Relaxed crystal structures

HfTiTa4O8N4 (P21), relaxed in HSE06:
{"group": "P2_1", "cell": {"a": 14.896, "b": 5.027, "c": 5.166, "beta": 99.72}, "sites": [["Ta", "2a", 0.0977, 0.046, 0.9648], ["Ta", "2a", 0.2358, 0.5454, 0.0364], ["Ta", "2a", 0.2357, 0.9543, 0.5328], ["Ta", "2a", 0.0976, 0.4552, 0.4659], ["Hf", "2a", 0.427, 0.0441, 0.9614], ["Ti", "2a", 0.4236, 0.4473, 0.4586], ["N", "2a", 0.1487, 0.7572, 0.23], ["N", "2a", 0.1856, 0.2566, 0.7712], ["N", "2a", 0.185, 0.245, 0.2707], ["N", "2a", 0.1476, 0.7444, 0.7287], ["O", "2a", 0.021, 0.3278, 0.0968], ["O", "2a", 0.3103, 0.8242, 0.8974], ["O", "2a", 0.3149, 0.6815, 0.4035], ["O", "2a", 0.021, 0.1747, 0.5974], ["O", "2a", 0.3568, 0.3443, 0.1056], ["O", "2a", 0.3542, 0.1851, 0.5895], ["O", "2a", 0.4837, 0.756, 0.233], ["O", "2a", 0.4834, 0.7397, 0.7135]]}

HfTiNb4O8N4 (P21), relaxed in HSE06:
{"group": "P2_1", "cell": {"a": 14.89, "b": 5.019, "c": 5.162, "beta": 99.77}, "sites": [["Nb", "2a", 0.0975, 0.0472, 0.9685], ["Nb", "2a", 0.2356, 0.546, 0.0326], ["Nb", "2a", 0.2356, 0.9494, 0.5289], ["Nb", "2a", 0.0974, 0.4502, 0.4695], ["Hf", "2a", 0.4267, 0.0433, 0.961], ["Ti", "2a", 0.4236, 0.4451, 0.4586], ["N", "2a", 0.1489, 0.7544, 0.2256], ["N", "2a", 0.185, 0.2534, 0.7755], ["N", "2a", 0.1846, 0.244, 0.2748], ["N", "2a", 0.1478, 0.7429, 0.7243], ["O", "2a", 0.0205, 0.322, 0.0991], ["O", "2a", 0.3101, 0.8213, 0.8964], ["O", "2a", 0.315, 0.683, 0.403], ["O", "2a", 0.0205, 0.1764, 0.5996], ["O", "2a", 0.3562, 0.3414, 0.1075], ["O", "2a", 0.3538, 0.187, 0.5914], ["O", "2a", 0.4835, 0.7543, 0.2325], ["O", "2a", 0.4834, 0.7386, 0.7134]]}

Hf3TiO2N4 (Ibca), relaxed in HSE06:
{"group": "Ibca", "cell": {"a": 9.849, "b": 9.903, "c": 9.906}, "sites": [["Ti", "8b", 0.25, 0.25, 0.25], ["Hf", "8c", 0.9647, 0, 0.25], ["Hf", "8d", 0.25, 0.9673, 0], ["Hf", "8e", 0, 0.25, 0.9539], ["O", "16f", 0.3938, 0.1604, 0.3792], ["N", "16f", 0.3751, 0.3865, 0.158], ["N", "16f", 0.159, 0.3812, 0.3841]]}

Zn2HfTiN4 (Pmn21), relaxed in HSE06:
{"group": "Pmn2_1", "cell": {"a": 6.741, "b": 5.752, "c": 5.23}, "sites": [["Zn", "4b", 0.2505, 0.3296, 0], ["Hf", "2a", 0, 0.8316, -0.0035], ["Ti", "2a", 0, 0.1795, 0.5009], ["N", "4b", 0.2396, 0.3304, 0.3935], ["N", "2a", 0, 0.8605, 0.391], ["N", "2a", 0, 0.1656, 0.8656]]}

HfTiTaNb3O8N4 (P21), relaxed in HSE06:
{"group": "P2_1", "cell": {"a": 14.892, "b": 5.021, "c": 5.163, "beta": 99.76}, "sites": [["Ta", "2a", 0.097, 0.0455, 0.965], ["Nb", "2a", 0.2357, 0.5461, 0.0326], ["Nb", "2a", 0.2358, 0.9502, 0.5285], ["Nb", "2a", 0.0982, 0.4513, 0.4687], ["Hf", "2a", 0.4268, 0.0435, 0.961], ["Ti", "2a", 0.4236, 0.4454, 0.4586], ["N", "2a", 0.1488, 0.753, 0.2262], ["N", "2a", 0.1853, 0.2556, 0.7736], ["N", "2a", 0.1844, 0.2424, 0.273], ["N", "2a", 0.1477, 0.7444, 0.7244], ["O", "2a", 0.0203, 0.3221, 0.098], ["O", "2a", 0.3099, 0.8224, 0.8973], ["O", "2a", 0.315, 0.6825, 0.4037], ["O", "2a", 0.0209, 0.1741, 0.5995], ["O", "2a", 0.3564, 0.3422, 0.1072], ["O", "2a", 0.354, 0.1865, 0.5908], ["O", "2a", 0.4835, 0.7547, 0.2327], ["O", "2a", 0.4833, 0.7388, 0.7136]]}

HfTiNb4O8N4 (C2/m), relaxed in HSE06:
{"group": "C2/m", "cell": {"a": 12.639, "b": 11.842, "c": 6.699, "beta": 106.66}, "sites": [["Hf", "4i", 0.1936, 0, 0.2822], ["Nb", "8j", 0.214, 0.3285, 0.3001], ["Ti", "4i", 0.0968, 0, 0.7073], ["Nb", "8j", 0.1003, 0.3299, 0.7165], ["O", "4i", 0.1269, 0, 0.983], ["O", "8j", 0.1325, 0.3381, 0.0098], ["O", "4i", 0.2544, 0, 0.6406], ["N", "8j", 0.258, 0.3303, 0.6452], ["O", "4i", 0.0544, 0, 0.3732], ["O", "8j", 0.0568, 0.3376, 0.3729], ["O", "4i", 0.3624, 0, 0.2834], ["N", "8j", 0.3644, 0.3309, 0.285]]}

HfTiNb4O8N4 (Pc), relaxed in HSE06:
{"group": "Pc", "cell": {"a": 14.907, "b": 5.028, "c": 5.189, "beta": 99.9}, "sites": [["Nb", "2a", 0.0973, 0.7983, 0.219], ["Nb", "2a", 0.2353, 0.297, 0.2794], ["Hf", "2a", 0.4283, 0.7929, 0.2097], ["Ti", "2a", 0.5823, 0.3103, 0.2784], ["Nb", "2a", 0.765, 0.7998, 0.2175], ["Nb", "2a", 0.903, 0.2995, 0.2789], ["O", "2a", 0.0191, 0.0716, 0.3498], ["O", "2a", 0.3126, 0.5559, 0.1396], ["O", "2a", 0.3522, 0.0742, 0.3536], ["O", "2a", 0.6471, 0.5735, 0.1423], ["O", "2a", 0.6863, 0.0714, 0.3515], ["O", "2a", 0.9789, 0.5718, 0.148], ["O", "2a", 0.4894, 0.4687, 0.4429], ["O", "2a", 0.5176, 0.0499, 0.0539], ["N", "2a", 0.1477, 0.5058, 0.4726], ["N", "2a", 0.1832, 0.0035, 0.0265], ["N", "2a", 0.8154, 0.5048, 0.4712], ["N", "2a", 0.8506, 0.0057, 0.0245]]}
